Relaxed structures: I4/mcm W5Si3(101) on Pm-3m HoTl(111)

2 cells of W5Si3(101) on 4 of HoTl(111), with [010] along [1-21]; the film is strained by −2.2% and −4.8% in the plane and +3.6% along its normal. The learned potential PET-MAD placed the film on the substrate, for up to three pairs of terminations. DFT then relaxed up to 6 Å on each side of the interface, with the rest of the substrate held and the rest of the film rigid, and the same atoms of each slab alone.

The interface (24 Ho, 36 Si, 24 Tl and 60 W atoms), relaxed in r2SCAN+rVV10:
144
Lattice="0 9.1392 0 -10.553 0 0 0 0 40.32" pbc="T T F"
Tl -5.276 3.053 7.188
Tl 0 3.053 7.188
Tl -7.914 7.622 7.188
Tl -2.638 7.622 7.188
Ho -7.915 1.524 8.15
Ho -2.638 1.524 8.15
Ho -5.277 6.094 8.15
Ho 0 6.094 8.15
Tl -5.28 0 9.03
Tl -0.004 0 9.03
Tl -7.918 4.57 9.03
Tl -2.642 4.57 9.03
Ho -5.279 3.045 10.39
Ho -0.003 3.045 10.39
Ho -7.918 7.614 10.39
Ho -2.641 7.614 10.39
Tl -7.914 1.525 11.444
Tl -2.638 1.525 11.444
Tl -5.276 6.095 11.444
Tl 0.001 6.095 11.444
Ho -5.277 0 12.565
Ho 0 0 12.565
Ho -7.915 4.57 12.565
Ho -2.638 4.57 12.565
Tl -5.277 3.046 13.643
Tl 0 3.046 13.643
Tl -7.915 7.616 13.643
Tl -2.638 7.616 13.643
Ho -0.105 6.072 14.749
Ho -8.011 1.609 14.801
Ho -2.482 1.469 14.948
Ho -5.139 6.121 14.86
Tl -5.102 9.135 15.648
Tl -7.996 4.694 15.771
Tl -10.458 9.134 15.818
Tl -2.564 4.484 15.904
Ho -5.36 3.123 16.585
Ho -7.712 7.805 16.837
Ho -2.409 7.23 17.657
Ho -0.102 3.413 17.777
Tl -7.785 1.958 17.938
Tl -10.165 6.332 17.931
Tl -2.29 1.314 18.12
Tl -5.335 6.492 18.069
Ho -5.081 0.325 18.751
Ho -9.934 0.033 18.99
Ho -3.829 4.053 19.016
Ho -7.694 4.814 19.265
Si -1.63 5.275 19.925
Si -7.313 0.629 20.479
W -9.113 2.312 20.55
W -3.58 6.839 20.49
W -1.233 2.909 20.645
Si -9.045 6.852 20.558
W -6.595 7.44 20.644
Si -3.577 1.899 20.686
W -6.017 2.774 20.833
W -0.912 7.406 20.967
Si -5.662 5.219 21.115
Si -0.635 0.668 21.336
W -10.204 4.806 21.532
W -4.993 0.157 21.719
W -3.593 4.231 22.114
Si -7.988 3.8 22.162
W -8.965 8.859 22.192
Si -2.791 8.385 22.313
W -7.707 6.138 22.841
W -4.741 6.82 22.899
W -2.436 1.596 22.995
W -10.011 2.296 22.964
Si -4.805 2.266 22.988
Si -10.099 6.804 22.986
W -7.27 1.612 23.108
W -2.007 6.178 23.153
Si -1.446 3.809 23.289
Si -6.799 8.35 23.4
W -6.045 4.286 23.712
W -0.777 8.847 23.799
W -4.752 0.204 24.505
W -10.015 4.778 24.472
Si -9.228 0.693 24.813
Si -3.945 5.258 24.766
W -3.504 2.925 25.146
W -8.767 7.473 25.106
W -0.614 2.247 25.235
Si -5.926 2.27 25.24
W -5.887 6.792 25.209
Si -0.639 6.818 25.256
W -8.334 2.91 25.403
W -3.066 7.479 25.389
Si -7.844 5.267 25.628
Si -2.579 0.704 25.662
W -7.093 0.212 26.037
W -1.817 4.782 26.037
W -5.789 4.289 26.723
W -0.513 8.859 26.723
Si -10.324 3.789 27.113
Si -5.047 8.359 27.113
W -4.578 1.583 27.374
W -9.854 6.153 27.374
Si -6.989 2.246 27.517
W -1.717 2.259 27.516
W -6.993 6.828 27.516
Si -1.713 6.815 27.517
W -9.402 1.586 27.655
W -4.125 6.155 27.655
Si -3.647 3.793 27.892
Si -8.924 8.363 27.892
W -8.176 4.293 28.288
W -2.9 8.862 28.288
W -6.886 0.199 28.973
W -1.61 4.768 28.973
Si -0.852 0.713 29.369
Si -6.128 5.283 29.369
W -5.646 2.931 29.597
W -0.37 7.5 29.597
Si -8.088 2.247 29.74
Si -2.812 6.817 29.74
W -2.831 2.263 29.799
W -8.108 6.832 29.799
W -10.477 2.886 29.964
W -5.2 7.456 29.964
Si -4.738 0.696 30.113
Si -10.015 5.266 30.113
W -9.255 0.203 30.582
W -3.978 4.773 30.582
W -7.925 4.297 31.191
W -2.648 8.867 31.191
W -6.748 1.498 31.696
Si -1.918 3.65 31.743
W -1.472 6.067 31.696
Si -7.194 8.22 31.743
W -0.853 1.472 32.032
W -6.13 6.042 32.032
W -3.97 2.197 32.109
W -9.247 6.767 32.109
Si -9.028 2.351 32.332
Si -3.751 6.92 32.332
W -10.275 4.414 32.575
W -4.999 8.983 32.575
Si -5.987 3.629 32.697
Si -0.71 8.199 32.697
W -9.073 0.074 33.106
W -3.796 4.644 33.106

The strained slab of I4/mcm W5Si3(101) alone (36 Si and 60 W atoms), relaxed in r2SCAN+rVV10:
96
Lattice="0 9.1392 0 -10.553 0 0 0 0 25.92" pbc="T T F"
Si -7.149 0.649 6.439
Si -1.873 5.219 6.44
Si -3.609 2.072 6.777
Si -8.885 6.641 6.777
W -9.082 2.136 6.94
W -3.806 6.706 6.94
W -1.328 2.943 7.138
W -6.604 7.513 7.137
Si -0.63 0.616 7.24
Si -5.906 5.186 7.24
W -6.035 2.737 7.263
W -0.759 7.307 7.263
W -4.988 0.232 7.884
W -10.264 4.801 7.885
W -3.707 4.316 8.177
W -8.983 8.885 8.177
Si -7.992 3.864 8.265
Si -2.715 8.433 8.266
W -2.445 1.535 9.189
W -10.038 2.264 9.2
W -7.721 6.104 9.189
W -4.761 6.834 9.2
Si -4.769 2.27 9.272
Si -10.046 6.84 9.272
W -7.279 1.64 9.356
W -2.002 6.209 9.356
Si -1.555 3.816 9.616
Si -6.832 8.386 9.616
W -6.052 4.283 9.981
W -0.775 8.852 9.981
W -4.779 0.189 10.731
W -10.056 4.759 10.731
Si -9.25 0.69 11.023
Si -3.974 5.26 11.023
W -3.511 2.92 11.373
W -8.788 7.489 11.374
W -0.647 2.237 11.474
Si -5.937 2.264 11.482
W -5.924 6.806 11.474
Si -0.66 6.834 11.482
W -8.36 2.901 11.634
W -3.084 7.471 11.634
Si -2.602 0.69 11.891
Si -7.879 5.26 11.891
W -7.117 0.216 12.279
W -1.84 4.786 12.279
W -5.813 4.293 12.965
W -0.536 8.863 12.965
Si -10.348 3.793 13.355
Si -5.071 8.363 13.355
W -4.601 1.587 13.617
W -9.878 6.157 13.617
Si -7.013 2.25 13.759
W -1.74 2.263 13.758
W -7.017 6.832 13.758
Si -1.737 6.819 13.759
W -9.426 1.59 13.897
W -4.149 6.159 13.897
Si -3.671 3.797 14.135
Si -8.948 8.367 14.135
W -8.2 4.297 14.53
W -2.923 8.866 14.53
W -6.91 0.203 15.215
W -1.633 4.772 15.215
Si -0.875 0.717 15.611
Si -6.152 5.287 15.611
W -5.67 2.935 15.839
W -0.394 7.504 15.839
Si -8.112 2.251 15.982
W -2.855 2.267 16.041
W -8.132 6.836 16.041
Si -2.836 6.821 15.982
W -10.5 2.89 16.206
W -5.224 7.46 16.206
Si -4.762 0.7 16.356
Si -10.039 5.27 16.356
W -9.278 0.207 16.825
W -4.002 4.777 16.825
W -7.948 4.301 17.433
W -2.672 8.871 17.433
W -6.772 1.501 17.938
W -1.496 6.071 17.938
Si -1.942 3.654 17.985
Si -7.218 8.224 17.985
W -0.877 1.476 18.275
W -6.153 6.046 18.275
W -3.994 2.201 18.351
W -9.27 6.771 18.351
Si -9.051 2.355 18.574
Si -3.775 6.924 18.574
W -10.299 4.418 18.817
W -5.022 8.987 18.817
Si -6.011 3.633 18.939
Si -0.734 8.203 18.939
W -9.097 0.078 19.348
W -3.82 4.647 19.348

The interface (24 Ho, 36 Si, 24 Tl and 60 W atoms), relaxed in r2SCAN+rVV10:
144
Lattice="0 9.1392 0 -10.553 0 0 0 0 40.32" pbc="T T F"
Ho -10.551 0.002 7.308
Ho -5.275 0.002 7.308
Ho -7.913 4.572 7.308
Ho -2.637 4.572 7.308
Tl -10.551 3.047 7.812
Tl -5.274 3.047 7.812
Tl -7.913 7.617 7.812
Tl -2.636 7.617 7.812
Ho -7.915 1.521 9.199
Ho -2.638 1.521 9.199
Ho -5.277 6.091 9.199
Ho 0 6.091 9.199
Tl -10.551 0 10.405
Tl -5.275 0 10.405
Tl -7.913 4.57 10.405
Tl -2.637 4.57 10.405
Ho -5.277 3.045 11.404
Ho 0 3.045 11.404
Ho -7.915 7.614 11.404
Ho -2.639 7.614 11.404
Tl -7.915 1.523 12.555
Tl -2.638 1.523 12.555
Tl -5.277 6.093 12.555
Tl 0 6.093 12.555
Ho -5.277 0 13.632
Ho 0 0 13.632
Ho -7.915 4.57 13.632
Ho -2.638 4.57 13.632
Tl -10.518 3.039 14.806
Tl -5.33 3.11 14.77
Tl -2.625 7.539 14.796
Tl -7.889 7.644 14.772
Ho -2.711 1.498 15.646
Ho -7.925 1.559 15.83
Ho -10.424 6.023 15.839
Ho -5.293 6.129 15.837
Tl -0.101 9.099 16.728
Tl -2.607 4.457 16.754
Tl -5.316 0.097 16.892
Tl -7.735 4.69 17.232
Ho -2.58 7.188 18.389
Tl -2.735 1.302 18.558
Ho -10.489 2.614 18.59
Tl -7.21 2.006 18.749
Tl -10.475 5.673 18.849
Tl -5.766 6.808 18.768
Ho -8.803 8.257 19.101
Ho -4.519 3.933 19.305
W -8.045 4.263 20.606
Si -2.096 4.74 20.832
W -2.739 8.852 20.887
Si -0.292 0.203 21.05
Si -7.265 0.21 21.136
Si -4.066 1.744 21.134
W -9.076 1.879 21.125
W -3.876 6.454 21.148
Si -9.203 6.353 21.213
W -1.601 2.308 21.275
W -6.812 6.987 21.331
W -1.041 6.981 21.471
W -6.331 2.463 21.595
Si -5.848 4.828 21.75
W -10.404 4.266 22.012
W -5.08 8.841 22.238
W -3.825 3.771 22.748
W -9.158 8.37 22.757
Si -8.375 3.255 23.2
Si -3.003 7.821 23.221
W -10.32 1.669 23.414
W -2.618 1.076 23.474
W -7.906 5.6 23.466
Si -10.282 6.293 23.537
W -4.964 6.317 23.542
Si -4.987 1.743 23.61
W -7.427 1.06 23.733
W -2.14 5.607 23.693
Si -1.648 3.26 23.908
Si -6.964 7.827 23.956
W -6.189 3.785 24.382
W -0.898 8.348 24.402
W -10.188 4.248 25.021
W -4.903 8.825 25.087
Si -9.38 0.186 25.357
Si -4.099 4.749 25.367
W -3.671 2.395 25.726
W -8.947 6.96 25.702
Si -6.087 1.739 25.838
W -0.789 1.716 25.791
W -6.069 6.285 25.819
Si -0.806 6.296 25.819
W -8.511 2.393 25.942
W -3.225 6.959 25.971
Si -2.734 0.186 26.236
Si -8.011 4.755 26.236
W -1.992 4.256 26.622
W -7.268 8.826 26.622
W -5.964 3.764 27.308
W -0.688 8.333 27.308
Si -10.499 3.263 27.698
Si -5.222 7.833 27.698
W -4.753 1.058 27.959
W -10.029 5.627 27.959
Si -7.17 1.724 28.073
W -1.894 1.726 28.116
W -7.171 6.296 28.116
Si -1.893 6.293 28.073
W -9.583 1.048 28.202
W -4.306 5.618 28.202
Si -3.845 3.263 28.519
Si -9.121 7.833 28.519
W -8.345 3.783 28.895
W -3.069 8.352 28.895
W -1.781 4.24 29.504
W -7.058 8.809 29.504
Si -1.035 0.19 29.984
Si -6.312 4.76 29.984
W -5.838 2.408 30.157
W -0.561 6.977 30.157
Si -8.28 1.701 30.271
Si -3.004 6.271 30.271
W -2.967 1.781 30.442
W -8.244 6.351 30.442
W -0.1 2.382 30.492
W -5.376 6.952 30.492
Si -4.888 0.166 30.608
Si -10.165 4.736 30.608
W -4.144 4.228 31.162
W -9.421 8.797 31.162
W -8.164 3.659 31.825
W -2.888 8.228 31.825
W -6.923 0.981 32.205
W -1.646 5.55 32.205
W -1.201 1.167 32.542
W -6.478 5.737 32.542
W -4.192 1.49 32.645
W -9.468 6.059 32.645
Si -9.277 1.54 32.935
Si -5.903 3.271 32.873
Si -2.504 3.282 32.887
Si -4.001 6.109 32.935
Si -0.627 7.841 32.873
Si -7.78 7.852 32.887
W -0.008 3.648 33.017
W -5.284 8.217 33.017

The strained slab of I4/mcm W5Si3(101) alone (36 Si and 60 W atoms), relaxed in r2SCAN+rVV10:
96
Lattice="0 9.1392 0 -10.553 0 0 0 0 25.6" pbc="T T F"
Si -0.241 0.117 6.73
W -8.005 4.32 6.72
Si -5.518 4.687 6.73
W -2.729 8.889 6.72
Si -7.381 0.133 6.833
Si -3.987 1.884 6.777
Si -2.104 4.702 6.833
Si -9.264 6.454 6.777
W -9.112 1.903 7.018
W -3.835 6.473 7.018
W -1.498 2.265 7.181
W -6.775 6.835 7.181
W -6.325 2.417 7.483
W -1.049 6.987 7.483
W -10.381 4.335 7.911
W -5.105 8.904 7.911
W -3.885 3.764 8.636
W -9.162 8.334 8.636
Si -8.343 3.262 9.049
Si -3.066 7.831 9.049
W -2.626 1.063 9.269
W -10.286 1.652 9.268
W -7.902 5.633 9.269
W -5.009 6.221 9.268
Si -5.003 1.733 9.454
Si -10.279 6.303 9.454
W -7.434 1.033 9.56
W -2.158 5.603 9.56
Si -1.655 3.244 9.72
Si -6.932 7.814 9.72
W -6.218 3.791 10.272
W -0.942 8.36 10.271
W -10.202 4.235 10.862
W -4.926 8.805 10.862
Si -9.396 0.178 11.201
Si -4.12 4.748 11.201
W -0.815 1.723 11.631
W -3.684 2.395 11.567
W -6.091 6.293 11.631
W -8.961 6.965 11.567
Si -6.103 1.721 11.673
Si -0.826 6.291 11.673
W -8.535 2.387 11.793
W -3.258 6.957 11.793
Si -2.756 0.182 12.074
Si -8.033 4.751 12.074
W -2.014 4.252 12.46
W -7.29 8.822 12.46
W -5.986 3.759 13.147
W -0.71 8.329 13.147
Si -10.521 3.259 13.537
Si -5.245 7.829 13.537
W -4.775 1.053 13.798
W -10.051 5.623 13.798
Si -7.192 1.719 13.911
Si -1.915 6.289 13.911
W -9.605 1.044 14.04
W -1.917 1.722 13.955
W -4.328 5.614 14.04
W -7.193 6.292 13.955
Si -3.867 3.259 14.357
Si -9.143 7.828 14.357
W -8.367 3.778 14.733
W -3.091 8.348 14.733
W -1.803 4.235 15.342
W -7.08 8.805 15.342
Si -1.058 0.186 15.823
Si -6.334 4.756 15.823
W -5.86 2.404 15.995
W -0.584 6.973 15.995
Si -8.302 1.697 16.11
Si -3.026 6.267 16.11
W -2.989 1.777 16.28
W -0.122 2.378 16.33
W -8.266 6.347 16.28
W -5.398 6.948 16.33
Si -4.91 0.162 16.446
Si -10.187 4.732 16.446
W -4.167 4.224 17.001
W -9.443 8.793 17.001
W -8.186 3.654 17.663
W -2.91 8.224 17.663
W -6.945 0.976 18.044
W -1.668 5.546 18.044
W -1.223 1.163 18.38
W -6.5 5.732 18.38
W -4.214 1.486 18.483
W -9.49 6.055 18.483
Si -5.925 3.267 18.712
Si -2.526 3.278 18.725
Si -7.803 7.847 18.725
Si -0.649 7.836 18.712
Si -9.299 1.536 18.774
Si -4.023 6.105 18.774
W -0.03 3.643 18.856
W -5.306 8.213 18.856

The interface (24 Ho, 36 Si, 24 Tl and 60 W atoms), relaxed in r2SCAN+rVV10:
144
Lattice="0 9.1392 0 -10.553 0 0 0 0 40.32" pbc="T T F"
Tl -5.276 3.053 7.324
Tl 0 3.053 7.324
Tl -7.914 7.622 7.324
Tl -2.638 7.622 7.324
Ho -7.915 1.524 8.286
Ho -2.638 1.524 8.286
Ho -5.277 6.094 8.286
Ho 0 6.094 8.286
Tl -5.28 0 9.166
Tl -0.004 0 9.166
Tl -7.918 4.57 9.166
Tl -2.642 4.57 9.166
Ho -5.279 3.045 10.527
Ho -0.003 3.045 10.527
Ho -7.918 7.614 10.527
Ho -2.641 7.614 10.527
Tl -7.914 1.525 11.58
Tl -2.638 1.525 11.58
Tl -5.276 6.095 11.58
Tl 0.001 6.095 11.58
Ho -5.277 0 12.701
Ho 0 0 12.701
Ho -7.915 4.57 12.701
Ho -2.638 4.57 12.701
Tl -5.277 3.046 13.779
Tl 0 3.046 13.779
Tl -7.915 7.616 13.779
Tl -2.638 7.616 13.779
Ho -0.065 6.106 14.935
Ho -5.276 6.218 14.924
Ho -2.728 1.442 14.971
Ho -7.74 1.465 15.04
Tl -7.875 4.776 15.793
Tl -2.832 4.64 15.902
Tl -10.461 9.085 15.862
Tl -5.36 9.032 16.223
Ho -10.403 2.93 16.648
Ho -5.4 3.373 17.384
Ho -8.013 7.799 17.824
Tl -0.368 6.618 17.893
Tl -3.025 1.425 17.967
Ho -3.314 7.097 18.245
Tl -8.104 1.77 18.45
Ho -1.661 4.048 18.782
Ho -8.738 4.754 18.797
Ho -0.524 0.35 19.033
Tl -5.879 5.833 19.062
Ho -5.494 0.34 19.459
Si -9.981 7.156 20.64
W -8.671 0.118 20.704
W -3.529 4.842 20.695
Si -2.85 8.884 20.767
Si -4.74 2.736 20.947
W -9.892 2.641 20.966
W -2.28 2.103 21.11
W -7.567 6.753 21.186
W -4.604 7.242 21.206
Si -8.084 4.327 21.331
W -1.752 6.712 21.386
W -7.046 2.095 21.492
Si -1.249 4.266 21.602
Si -6.592 8.838 21.909
W -0.554 0.173 22.055
W -5.806 4.763 22.173
W -4.499 0.719 22.68
W -9.885 5.339 22.7
Si -9.025 1.206 23.051
Si -3.702 5.777 23.116
W -0.401 2.73 23.424
W -3.309 3.397 23.355
Si -5.683 2.723 23.538
W -5.665 7.257 23.546
Si -0.456 7.322 23.514
W -8.624 7.986 23.467
W -8.146 3.39 23.712
W -2.861 7.994 23.671
Si -2.355 1.215 23.838
Si -7.682 5.771 23.889
W -1.622 5.242 24.343
W -6.901 0.691 24.351
W -0.344 0.21 24.988
W -5.618 4.767 25.036
Si -10.096 4.271 25.326
Si -4.827 8.849 25.355
W -4.379 2.072 25.659
W -9.672 6.633 25.672
Si -6.799 2.728 25.8
W -1.511 2.74 25.755
W -6.794 7.297 25.796
Si -1.522 7.303 25.779
W -9.23 2.057 25.939
W -3.931 6.632 25.924
Si -3.452 4.271 26.199
Si -8.729 8.84 26.199
W -2.709 0.201 26.585
W -7.986 4.77 26.585
W -6.682 0.693 27.271
W -1.405 5.263 27.271
Si -0.663 1.193 27.661
Si -5.94 5.763 27.661
W -5.471 3.399 27.922
W -0.194 7.969 27.922
Si -7.887 2.733 28.036
Si -2.611 7.303 28.036
W -2.612 2.731 28.079
W -7.889 7.3 28.079
W -10.3 3.409 28.165
W -5.024 7.978 28.165
Si -4.562 1.194 28.482
Si -9.839 5.763 28.482
W -9.063 0.674 28.858
W -3.786 5.244 28.858
W -2.499 0.217 29.467
W -7.776 4.787 29.467
Si -1.753 4.266 29.947
Si -7.029 8.836 29.947
W -6.556 2.049 30.12
W -1.279 6.619 30.12
Si -8.998 2.756 30.234
Si -3.721 7.325 30.234
W -3.685 2.675 30.405
W -8.961 7.245 30.405
W -0.817 2.075 30.455
W -6.094 6.644 30.455
Si -5.606 4.29 30.571
Si -0.329 8.86 30.571
W -4.862 0.229 31.125
W -10.139 4.798 31.125
W -8.882 0.798 31.788
W -3.605 5.368 31.788
W -7.64 3.476 32.168
W -2.364 8.046 32.168
W -1.919 3.29 32.505
W -7.195 7.859 32.505
W -4.909 2.967 32.608
W -10.186 7.537 32.608
Si -6.621 1.186 32.836
Si -3.222 1.175 32.85
Si -8.498 5.744 32.85
Si -1.344 5.755 32.836
Si -9.995 2.917 32.898
Si -4.718 7.487 32.898
W -0.725 0.809 32.98
W -6.002 5.379 32.98
